Relaxed point defects in Pt2Te (P63/mmc)

Each is one defect in a periodic cell, named by the atoms that it adds and removes. Nearby atoms may have rearranged, and its site needn't be the most stable one. Unless it was free, the lattice is the bulk crystal's, which may come from another functional.

One interstitial Cl atom (ClPt48Te24), relaxed in r2SCAN with the lattice free:
73
Lattice="0 -0.0581 8.898 11.882 6.7959 -0.0456 0 13.5919 -0.0911" pbc="T T T"
Pt 9.842 12.424 0.648
Pt 7.918 15.879 0.638
Pt 9.901 19.155 0.646
Pt 2.047 5.628 0.694
Pt 6.054 5.622 0.698
Pt 7.885 8.979 0.735
Pt 0.003 9.115 0.663
Pt 3.971 9.083 0.684
Pt 1.988 12.359 0.692
Pt 5.835 12.418 0.652
Pt 4.004 15.775 0.69
Pt 0.003 2.173 0.77
Te 0.003 6.777 1.829
Te 7.786 13.579 1.946
Te 4.103 6.783 1.991
Te 2.063 3.333 2.139
Te 9.826 10.129 2.093
Te 0.003 13.422 2.12
Te 5.914 3.373 2.234
Te 1.973 10.094 2.247
Te 5.975 10.169 2.189
Te 3.923 13.521 2.217
Te 9.916 16.89 2.201
Te 7.966 6.725 2.262
Pt 9.447 12.43 3.523
Pt 0.003 1.979 3.587
Pt 2.442 5.634 3.569
Pt 4.078 9.013 3.598
Pt 5.931 12.406 3.644
Pt 7.811 15.809 3.552
Pt 9.916 19.16 3.609
Pt 5.958 5.61 3.69
Pt 0.003 8.947 3.722
Pt 7.953 9.007 3.699
Pt 1.973 12.365 3.655
Pt 3.936 15.803 3.654
Pt 0.003 6.334 4.434
Cl 0.003 3.982 4.795
Pt 9.712 14.673 5.033
Pt 2.177 7.877 5.078
Pt 0.003 11.26 5.143
Pt 3.967 11.252 5.136
Pt 1.985 14.644 5.135
Pt 5.919 14.664 5.114
Pt 7.922 18.048 5.09
Pt 9.904 7.848 5.181
Pt 5.97 7.868 5.16
Pt 7.839 11.229 5.224
Pt 4.05 4.433 5.27
Te 9.906 16.896 6.513
Te 3.985 6.73 6.617
Te 7.93 6.727 6.627
Te 1.983 10.1 6.559
Te 5.895 10.1 6.637
Te 0.003 13.534 6.559
Te 3.959 13.523 6.582
Te 7.904 13.526 6.572
Te 5.994 16.896 6.591
Te 9.81 10.06 6.906
Te 2.079 3.264 6.952
Te 0.003 6.67 7.01
Pt 3.911 11.239 8.049
Pt 0.003 11.256 8.048
Pt 7.978 18.035 8.003
Pt 5.95 7.832 8.105
Pt 2.021 7.887 8.1
Pt 7.832 11.204 8.134
Pt 2.011 14.577 8.122
Pt 5.939 14.628 8.06
Pt 9.868 14.683 8.054
Pt 0.003 4.37 8.181
Pt 4.057 4.408 8.18
Pt 9.878 7.781 8.168
